Relaxed structures: Li2WF6

One point defect at a time was put into Li2WF6: Li vacancy; W interstitial; H interstitial. The perfect cell has 27 atoms. Its lattice was held, and the atoms relaxed.

Li2WF6 (P-31m), relaxed in r2SCAN (VASP):
{"group": "P-31m", "cell": {"a": 4.874, "c": 4.59}, "sites": [["F", "6k", 0, 0.3272, 0.243], ["Li", "2c", "1/3", "2/3", 0], ["W", "1b", 0, 0, 0.5]]}

Li2WF6 (P-31m), relaxed in PBEsol (Quantum ESPRESSO):
{"group": "P-31m", "cell": {"a": 4.918, "c": 4.578}, "sites": [["F", "6k", 0, 0.3244, 0.245], ["Li", "2c", "1/3", "2/3", 0], ["W", "1b", 0, 0, 0.5]]}

A neutral Li vacancy in Li2WF6 (P-31m), 27-atom cell, relaxed in r2SCAN (VASP):
{"group": "R32", "cell": {"a": 8.441, "c": 13.77}, "sites": [["F", "18f", 0.1011, 0.5566, 0.0829], ["F", "18f", 0.1063, 0.8825, 0.084], ["F", "18f", 0.1081, 0.5547, 0.4191], ["Li", "6c", 0, 0, 0.1696], ["Li", "9e", 0, 0.3225, 0.5], ["W", "9d", 0, 0.6654, 0]]}

A neutral Li vacancy in Li2WF6 (P-31m), 27-atom cell, relaxed in PBEsol (Quantum ESPRESSO):
{"group": "R32", "cell": {"a": 8.518, "c": 13.735}, "sites": [["F", "18f", 0.0993, 0.5582, 0.0823], ["F", "18f", 0.1052, 0.5553, 0.4175], ["F", "18f", 0.1062, 0.8831, 0.0846], ["Li", "6c", 0, 0, 0.1708], ["Li", "9e", 0, 0.3165, 0.5], ["W", "9d", 0, 0.6682, 0]]}

A neutral W interstitial in Li2WF6 (P-31m), 27-atom cell, relaxed in r2SCAN (VASP):
{"group": "R3", "cell": {"a": 8.441, "c": 13.77}, "sites": [["F", "9b", 0.0779, 0.8575, 0.9178], ["F", "9b", 0.0976, 0.2307, 0.2382], ["F", "9b", 0.1018, 0.2066, 0.6081], ["F", "9b", 0.1943, 0.4288, 0.4231], ["F", "9b", 0.2018, 0.7458, 0.7482], ["F", "9b", 0.2115, 0.1108, 0.3907], ["Li", "3a", 0, 0, 0.1786], ["Li", "3a", 0, 0, 0.7152], ["Li", "3a", 0, 0, 0.9887], ["Li", "9b", 0.0035, 0.3438, 0.6606], ["W", "3a", 0, 0, 0.4944], ["W", "9b", 0.0005, 0.6959, 0.4989]]}

A neutral W interstitial in Li2WF6 (P-31m), 27-atom cell, relaxed in PBEsol (Quantum ESPRESSO):
{"group": "R3", "cell": {"a": 8.518, "c": 13.735}, "sites": [["F", "9b", 0.0737, 0.8539, 0.918], ["F", "9b", 0.0984, 0.5329, 0.9052], ["F", "9b", 0.1023, 0.8919, 0.6102], ["F", "9b", 0.1945, 0.7395, 0.7524], ["F", "9b", 0.1966, 0.4275, 0.4245], ["F", "9b", 0.2119, 0.1158, 0.3865], ["Li", "3a", 0, 0, 0.1805], ["Li", "3a", 0, 0, 0.7118], ["Li", "3a", 0, 0, 0.9869], ["Li", "9b", 0.0016, 0.3415, 0.6597], ["W", "3a", 0, 0, 0.4837], ["W", "9b", 0.0015, 0.7012, 0.5003]]}

A neutral H interstitial in Li2WF6 (P-31m), 27-atom cell, relaxed in r2SCAN (VASP):
28
Lattice="2.4368 -4.2207 -4.5899 -4.8736 0 -4.5899 2.4368 4.2207 -4.5899" pbc="T T T"
W -0.042 -0.073 -11.524
F -1.627 -2.818 -10.29
F 0.786 -1.393 -10.29
F -1.599 -0.016 -10.29
F 3.288 0.087 -10.342
F -1.569 2.891 -10.342
F 1.628 0.069 -8.149
F -0.754 1.444 -8.149
F -0.894 -1.548 -7.89
H -1.203 -2.083 -6.93
W 0.073 0.126 -6.917
F -1.514 -2.622 -5.962
F 0.835 -1.303 -5.766
F -1.545 0.072 -5.766
F 0.904 1.565 -5.78
Li 2.391 -1.4 -4.665
Li -2.408 1.371 -4.665
Li 0.069 -2.773 -4.593
Li -2.436 -1.327 -4.593
Li 2.442 1.443 -4.631
Li 0.029 2.837 -4.631
F -0.778 -1.348 -3.567
F 1.632 -2.866 -3.501
F -3.298 -0.019 -3.501
F 1.616 -0.032 -3.514
F -0.836 1.384 -3.514
F 1.566 2.712 -3.486
W 0.016 0.027 -2.338

A neutral H interstitial in Li2WF6 (P-31m), 27-atom cell, relaxed in PBEsol (Quantum ESPRESSO):
28
Lattice="2.4588 -4.2588 -4.5785 -4.9177 0 -4.5785 2.4588 4.2588 -4.5785" pbc="T T T"
W -0.045 -0.078 -11.516
F -1.645 -2.849 -10.297
F 0.783 -1.402 -10.279
F -1.606 -0.023 -10.279
F 3.328 0.075 -10.319
F -1.599 2.92 -10.319
Li 2.466 -1.388 -9.199
Li -2.435 1.441 -9.199
F 1.637 0.076 -8.118
F -0.752 1.456 -8.118
F -0.874 -1.513 -7.842
H -1.214 -2.103 -6.909
W 0.076 0.131 -6.882
F -1.554 -2.692 -5.977
F 0.893 1.547 -5.764
F 0.813 -1.326 -5.741
F -1.555 0.041 -5.741
Li 2.405 -1.409 -4.686
Li -2.423 1.378 -4.686
Li 0.085 -2.796 -4.554
Li -2.464 -1.325 -4.554
F 1.677 -2.88 -3.5
F -0.783 -1.357 -3.522
F -3.333 0.012 -3.5
F 1.62 -0.022 -3.5
F -0.829 1.392 -3.5
F 1.597 2.766 -3.477
W 0.015 0.026 -2.331
